Relaxed structures from a DFT study of PhEt adsorbed on α-cristobalite SiO2(101) with 4.9 single silanols per nm²

They can include metastable forms and reference structures, such as a clean host or a free molecule. Learned potentials proposed many of the starting structures, and made any amorphous part.

A slab (C8H26O64Si32), relaxed in r2SCAN+rVV10 with the first 40 atoms held:
130
Lattice="12.8567 0 0 -2.0524 12.6918 0 0 0 32" pbc="T T F"
H 7.08 2.814 5
H 3.353 5.987 5
H -0.375 9.16 5
H 8.755 12.333 5
H 1.73 0.184 5.474
H 10.859 3.357 5.474
H 7.132 6.53 5.474
H 3.405 9.703 5.474
O 5.86 1.102 6.332
O 2.133 4.275 6.332
O 11.262 7.448 6.332
O 7.535 10.621 6.332
Si 6.589 2.542 6.355
Si 2.862 5.715 6.355
Si -0.866 8.888 6.355
Si 8.264 12.061 6.355
Si 2.254 0.294 6.843
O 9.267 0.518 6.773
Si 11.383 3.467 6.843
O 5.539 3.691 6.773
Si 7.656 6.64 6.843
O 1.812 6.864 6.773
Si 3.929 9.813 6.843
O 10.941 10.037 6.773
O 0 2.816 6.898
O 9.129 5.989 6.898
O 5.402 9.162 6.898
O 1.675 12.335 6.898
Si 5.232 0.017 7.345
O 2.383 1.84 7.29
Si 1.505 3.19 7.345
O 11.512 5.013 7.29
Si 10.634 6.363 7.345
O 7.785 8.186 7.29
Si 6.907 9.536 7.345
O 4.058 11.358 7.29
O 7.806 2.577 7.414
O 4.078 5.75 7.414
O 0.351 8.923 7.414
O 9.48 12.096 7.414
Si 9.103 1.718 7.849
O 10.408 2.671 7.866
Si 5.379 4.893 7.852
O 6.681 5.849 7.862
Si 1.65 8.063 7.853
O 2.952 9.02 7.863
Si 10.779 11.239 7.852
O -0.774 12.192 7.864
O 5.228 0.644 8.834
O 1.542 3.824 8.825
O 10.663 7.006 8.824
O 6.94 10.183 8.821
O 8.879 1.138 9.339
O 1.458 7.481 9.348
O 5.204 4.33 9.355
O 10.579 10.673 9.354
O 0.077 2.169 10.235
O 9.229 5.323 10.232
O 5.46 8.522 10.209
Si 4.58 0.429 10.297
Si 0.878 3.579 10.269
Si 10.001 6.746 10.266
Si 6.256 9.932 10.254
O 1.729 11.71 10.307
O 3.586 1.65 10.648
O -0.143 4.791 10.585
O 8.972 7.944 10.607
O 5.244 11.14 10.591
Si 9.379 1.333 10.864
Si 5.683 4.555 10.887
Si 1.932 7.697 10.883
Si 11.049 10.876 10.891
O 10.848 0.697 11.056
O 7.152 3.938 11.138
O 3.409 7.094 11.126
O -0.344 10.25 11.135
O 9.516 2.896 11.247
O 2.039 9.264 11.245
Si 12.378 1.128 11.344
O 5.806 6.125 11.255
O -1.696 12.438 11.289
O 5.763 0.428 11.401
O 2.023 3.594 11.406
Si 8.704 4.287 11.37
O 11.157 6.766 11.398
Si 4.951 7.489 11.357
O 7.41 9.931 11.389
Si 1.199 10.634 11.403
Si -0.375 5.9 11.743
Si 8.734 9.073 11.743
O 8.348 0.556 11.84
Si 3.374 2.783 11.799
O 4.629 3.798 11.842
O 0.888 6.907 11.836
O 9.995 10.082 11.833
Si 5.023 12.249 11.753
O -0.269 1.92 12.752
O 8.95 4.964 12.834
O 5.167 8.203 12.811
O 1.348 11.237 12.903
H 9.86 4.921 13.161
O -0.713 5.151 13.151
H 6.063 8.148 13.169
O 8.397 8.368 13.173
H 4.939 10.571 13.23
H 2.237 11.461 13.203
O 4.732 11.511 13.173
O 3.246 2.145 13.278
H -0.333 4.271 13.268
H 8.764 7.492 13.334
H 2.461 1.622 13.472
H 12.349 1.464 13.573
H 9.894 2.203 13.76
H -1.324 10.893 14.064
H 9.108 11.355 14.159
C -1.687 11.763 14.598
C 9.804 12.024 14.654
C 9.53 2.113 14.785
H 8.45 2.263 14.768
H 7.3 12.658 14.82
H 0.276 12.412 15.169
C -0.785 12.62 15.219
C 11.362 0.451 15.333
C 9.885 0.746 15.37
H 9.97 2.926 15.366
C 0.792 1.045 15.901
C 12.283 1.302 15.957
H 9.534 0.695 16.406
H 1.487 1.719 16.388
H 11.925 2.175 16.492

A slab (C8H26O64Si32), relaxed in r2SCAN+rVV10 with the first 40 atoms held:
130
Lattice="12.8567 0 0 -2.0524 12.6918 0 0 0 32" pbc="T T F"
H 7.08 2.814 5
H 3.353 5.987 5
H -0.375 9.16 5
H 8.755 12.333 5
H 1.73 0.184 5.474
H 10.859 3.357 5.474
H 7.132 6.53 5.474
H 3.405 9.703 5.474
O 5.86 1.102 6.332
O 2.133 4.275 6.332
O 11.262 7.448 6.332
O 7.535 10.621 6.332
Si 6.589 2.542 6.355
Si 2.862 5.715 6.355
Si -0.866 8.888 6.355
Si 8.264 12.061 6.355
Si 2.254 0.294 6.843
O 9.267 0.518 6.773
Si 11.383 3.467 6.843
O 5.539 3.691 6.773
Si 7.656 6.64 6.843
O 1.812 6.864 6.773
Si 3.929 9.813 6.843
O 10.941 10.037 6.773
O 0 2.816 6.898
O 9.129 5.989 6.898
O 5.402 9.162 6.898
O 1.675 12.335 6.898
Si 5.232 0.017 7.345
O 2.383 1.84 7.29
Si 1.505 3.19 7.345
O 11.512 5.013 7.29
Si 10.634 6.363 7.345
O 7.785 8.186 7.29
Si 6.907 9.536 7.345
O 4.058 11.358 7.29
O 7.806 2.577 7.414
O 4.078 5.75 7.414
O 0.351 8.923 7.414
O 9.48 12.096 7.414
Si 1.647 8.065 7.849
Si 9.105 1.717 7.853
O 10.407 2.674 7.864
Si 5.377 4.893 7.854
O 6.68 5.846 7.864
O 2.954 9.016 7.866
Si 10.782 11.239 7.852
O -0.774 12.195 7.862
O 5.266 0.656 8.824
O 1.539 3.835 8.821
O 10.626 6.989 8.835
O 6.942 10.166 8.827
O 8.914 1.13 9.347
O 1.416 7.493 9.342
O 5.176 4.336 9.359
O 10.609 10.677 9.356
O 0.061 2.166 10.205
O 5.494 8.493 10.237
O 1.791 11.649 10.228
Si 4.604 0.386 10.264
Si 0.856 3.576 10.252
O 9.186 5.355 10.308
Si 9.981 6.768 10.299
Si 6.281 9.911 10.272
O 3.566 1.578 10.6
O -0.158 4.782 10.591
O 5.253 11.116 10.591
O 8.987 7.987 10.656
Si 9.387 1.342 10.883
Si 5.644 4.522 10.9
Si 1.921 7.673 10.868
Si 11.089 10.896 10.889
O 3.39 7.029 11.036
O 10.866 0.743 11.127
O 7.11 3.901 11.134
O -0.297 10.282 11.139
O 9.49 2.908 11.248
O 5.745 6.079 11.327
Si 4.915 7.465 11.347
O 2.062 9.23 11.276
O -1.647 12.465 11.263
O 5.76 0.412 11.396
Si 12.408 1.138 11.357
O 2.011 3.569 11.387
Si 8.654 4.281 11.404
O 11.167 6.766 11.399
O 7.427 9.934 11.408
Si 1.256 10.626 11.375
Si 3.33 2.703 11.739
Si 5.029 12.233 11.744
O 8.347 0.543 11.833
O 4.593 3.71 11.832
Si -0.38 5.892 11.752
O 0.892 6.89 11.84
Si 8.778 9.124 11.802
O 10.036 10.136 11.841
O 5.094 8.275 12.748
O -0.233 1.86 12.808
O 1.5 11.322 12.831
O 8.809 4.882 12.903
H 2.414 11.297 13.15
H 0.665 1.808 13.165
O 2.994 1.984 13.163
H -0.484 4.204 13.213
O -0.674 5.149 13.169
H 9.696 5.117 13.199
O 4.688 11.49 13.154
H 3.318 1.084 13.289
O 8.646 8.494 13.285
H 5.046 10.6 13.261
H 2.794 5.15 13.534
H 7.838 8.016 13.496
H 4.813 7.845 13.569
H 5.204 4.568 14.185
C 2.698 5.549 14.549
H 1.922 6.317 14.506
C 5.215 5.516 14.714
H 7.35 5.559 14.877
C 4.003 6.167 14.968
C 6.425 6.074 15.108
H 1.307 4.007 15.179
H 2.996 3.629 15.525
C 2.26 4.433 15.5
C 4.041 7.393 15.64
C 6.447 7.297 15.774
H 3.111 7.915 15.843
C 5.251 7.954 16.041
H 7.39 7.737 16.077
H 2.135 4.814 16.515
H 5.257 8.908 16.556

A slab (C8H26O64Si32), relaxed in r2SCAN+rVV10 with the first 40 atoms held:
130
Lattice="12.8567 0 0 -2.0524 12.6918 0 0 0 32" pbc="T T F"
H 7.08 2.814 5
H 3.353 5.987 5
H -0.375 9.16 5
H 8.755 12.333 5
H 1.73 0.184 5.474
H 10.859 3.357 5.474
H 7.132 6.53 5.474
H 3.405 9.703 5.474
O 5.86 1.102 6.332
O 2.133 4.275 6.332
O 11.262 7.448 6.332
O 7.535 10.621 6.332
Si 6.589 2.542 6.355
Si 2.862 5.715 6.355
Si -0.866 8.888 6.355
Si 8.264 12.061 6.355
Si 2.254 0.294 6.843
O 9.267 0.518 6.773
Si 11.383 3.467 6.843
O 5.539 3.691 6.773
Si 7.656 6.64 6.843
O 1.812 6.864 6.773
Si 3.929 9.813 6.843
O 10.941 10.037 6.773
O 0 2.816 6.898
O 9.129 5.989 6.898
O 5.402 9.162 6.898
O 1.675 12.335 6.898
Si 5.232 0.017 7.345
O 2.383 1.84 7.29
Si 1.505 3.19 7.345
O 11.512 5.013 7.29
Si 10.634 6.363 7.345
O 7.785 8.186 7.29
Si 6.907 9.536 7.345
O 4.058 11.358 7.29
O 7.806 2.577 7.414
O 4.078 5.75 7.414
O 0.351 8.923 7.414
O 9.48 12.096 7.414
Si 1.648 8.064 7.848
Si 9.105 1.717 7.853
O 10.406 2.674 7.864
Si 5.378 4.893 7.852
O 6.68 5.847 7.864
O 2.953 9.017 7.865
Si 10.781 11.239 7.852
O -0.774 12.196 7.862
O 5.258 0.657 8.825
O 1.536 3.837 8.821
O 10.626 6.991 8.834
O 6.942 10.17 8.826
O 8.915 1.128 9.345
O 1.424 7.48 9.337
O 5.184 4.327 9.354
O 10.612 10.672 9.354
O 0.043 2.187 10.21
O 5.465 8.525 10.237
O 1.76 11.678 10.24
Si 4.591 0.406 10.267
Si 0.846 3.592 10.251
O 9.171 5.377 10.312
Si 9.975 6.785 10.296
Si 6.272 9.931 10.268
O 3.568 1.61 10.602
O -0.162 4.806 10.583
O 8.987 8.012 10.643
O 5.255 11.149 10.579
Si 9.383 1.354 10.881
Si 5.646 4.537 10.892
Si 1.92 7.68 10.863
Si 11.082 10.906 10.888
O 10.858 0.751 11.136
O 3.388 7.043 11.061
O 9.492 2.925 11.225
O 7.107 3.912 11.152
O 2.057 9.245 11.236
O -0.309 10.287 11.157
O -1.65 12.479 11.241
O 5.757 6.101 11.283
Si 4.917 7.479 11.345
O 5.746 0.426 11.401
Si 12.401 1.148 11.357
O 1.997 3.589 11.39
Si 8.653 4.294 11.406
O 11.159 6.784 11.4
O 7.414 9.944 11.408
Si 1.245 10.634 11.377
Si 3.325 2.737 11.739
Si -0.386 5.911 11.748
Si 5.022 12.254 11.74
O 8.334 0.572 11.835
O 4.585 3.747 11.829
O 0.887 6.907 11.84
Si 8.769 9.139 11.797
O 10.018 10.162 11.841
O -0.232 1.855 12.813
O 5.128 8.267 12.755
O 1.502 11.298 12.844
O 8.821 4.883 12.908
O 4.686 11.5 13.146
H 0.666 1.799 13.166
O 2.989 2.033 13.17
H -0.458 4.231 13.228
H 9.715 5.098 13.201
O -0.685 5.167 13.165
H 2.417 11.266 13.158
H 3.384 1.173 13.35
O 8.645 8.497 13.274
H 5.069 10.621 13.262
H 7.858 7.977 13.471
H 4.89 7.812 13.576
H 2.414 8.502 13.761
H 6.127 4.492 14.043
H 3.699 4.939 14.147
C 5.76 5.363 14.573
C 4.393 5.616 14.633
H 1.886 6.244 14.793
C 2.048 8.393 14.783
H 0.967 8.53 14.764
H 7.722 6.028 15.13
C 6.659 6.229 15.184
C 3.895 6.736 15.306
C 2.416 7.021 15.35
H 2.478 9.202 15.377
C 6.179 7.346 15.862
C 4.812 7.596 15.922
H 6.872 8.027 16.344
H 2.069 6.955 16.387
H 4.451 8.469 16.454

A slab (C8H26O64Si32), relaxed in r2SCAN+rVV10 with the first 40 atoms held:
130
Lattice="12.8567 0 0 -2.0524 12.6918 0 0 0 32" pbc="T T F"
H 7.08 2.814 5
H 3.353 5.987 5
H -0.375 9.16 5
H 8.755 12.333 5
H 1.73 0.184 5.474
H 10.859 3.357 5.474
H 7.132 6.53 5.474
H 3.405 9.703 5.474
O 5.86 1.102 6.332
O 2.133 4.275 6.332
O 11.262 7.448 6.332
O 7.535 10.621 6.332
Si 6.589 2.542 6.355
Si 2.862 5.715 6.355
Si -0.866 8.888 6.355
Si 8.264 12.061 6.355
Si 2.254 0.294 6.843
O 9.267 0.518 6.773
Si 11.383 3.467 6.843
O 5.539 3.691 6.773
Si 7.656 6.64 6.843
O 1.812 6.864 6.773
Si 3.929 9.813 6.843
O 10.941 10.037 6.773
O 0 2.816 6.898
O 9.129 5.989 6.898
O 5.402 9.162 6.898
O 1.675 12.335 6.898
Si 5.232 0.017 7.345
O 2.383 1.84 7.29
Si 1.505 3.19 7.345
O 11.512 5.013 7.29
Si 10.634 6.363 7.345
O 7.785 8.186 7.29
Si 6.907 9.536 7.345
O 4.058 11.358 7.29
O 7.806 2.577 7.414
O 4.078 5.75 7.414
O 0.351 8.923 7.414
O 9.48 12.096 7.414
Si 1.648 8.064 7.848
Si 9.105 1.717 7.853
O 10.407 2.674 7.864
Si 5.377 4.893 7.853
O 6.68 5.847 7.864
O 2.953 9.016 7.865
Si 10.781 11.239 7.852
O -0.774 12.195 7.862
O 5.261 0.658 8.825
O 1.538 3.837 8.82
O 10.628 6.993 8.833
O 6.946 10.173 8.824
O 8.913 1.131 9.347
O 1.423 7.484 9.339
O 5.181 4.329 9.355
O 10.609 10.675 9.355
O 0.061 2.177 10.21
O 5.481 8.514 10.226
O 1.774 11.67 10.238
Si 4.6 0.4 10.269
Si 0.855 3.587 10.254
O 9.192 5.363 10.309
Si 9.984 6.777 10.297
Si 6.281 9.925 10.267
O 3.574 1.601 10.61
O -0.158 4.794 10.591
O 5.257 11.135 10.583
O 8.988 7.995 10.651
Si 9.389 1.347 10.881
Si 5.651 4.533 10.892
Si 1.926 7.677 10.863
Si 11.087 10.9 10.887
O 3.397 7.042 11.049
O 10.866 0.746 11.123
O 7.115 3.91 11.138
O -0.302 10.281 11.142
O 9.495 2.914 11.241
O 2.064 9.24 11.247
O 5.761 6.096 11.29
Si 4.926 7.476 11.338
O -1.645 12.47 11.253
O 5.758 0.42 11.399
Si 12.408 1.141 11.356
O 2.011 3.588 11.388
Si 8.661 4.287 11.404
O 11.171 6.782 11.397
O 7.425 9.94 11.404
Si 1.251 10.63 11.374
Si 3.335 2.732 11.743
Si 5.029 12.243 11.743
O 8.346 0.556 11.835
O 4.597 3.739 11.834
Si -0.377 5.905 11.751
O 0.9 6.898 11.842
Si 8.776 9.13 11.799
O 10.03 10.147 11.84
O 5.131 8.275 12.742
O -0.234 1.854 12.811
O 1.498 11.3 12.841
O 8.82 4.885 12.904
O 4.692 11.491 13.149
H 0.662 1.798 13.17
O 2.995 2.031 13.175
H -0.46 4.23 13.233
H 9.713 5.099 13.2
O -0.679 5.168 13.17
H 2.41 11.264 13.163
H 3.377 1.164 13.348
O 8.65 8.498 13.28
H 5.064 10.606 13.258
H 7.865 7.976 13.48
H 4.903 7.821 13.567
H 2.463 8.544 13.782
H 6.235 4.553 14.069
H 3.801 4.962 14.165
C 5.853 5.422 14.592
C 4.482 5.654 14.648
H 1.972 6.258 14.764
C 2.092 8.409 14.799
H 1.008 8.525 14.774
H 7.803 6.123 15.148
C 6.737 6.308 15.198
C 3.965 6.773 15.309
C 2.481 7.033 15.343
H 2.5 9.214 15.412
C 6.239 7.424 15.864
C 4.868 7.653 15.919
H 6.92 8.12 16.34
H 2.121 6.937 16.373
H 4.494 8.527 16.441

The free adsorbate (C8H10), relaxed in r2SCAN+rVV10:
18
C8H10
C -2.141 1.208 -0.607
C -1.72 0.098 0.359
C -0.251 -0.202 0.262
C 0.676 0.527 1.008
C 2.038 0.287 0.885
C 2.498 -0.69 0.01
C 1.586 -1.424 -0.739
C 0.224 -1.18 -0.612
H -3.209 1.417 -0.527
H -1.596 2.13 -0.396
H -1.924 0.925 -1.639
H -1.966 0.395 1.382
H -2.293 -0.808 0.144
H 0.322 1.288 1.696
H 2.742 0.86 1.476
H 3.56 -0.881 -0.085
H 1.935 -2.191 -1.419
H -0.484 -1.758 -1.196
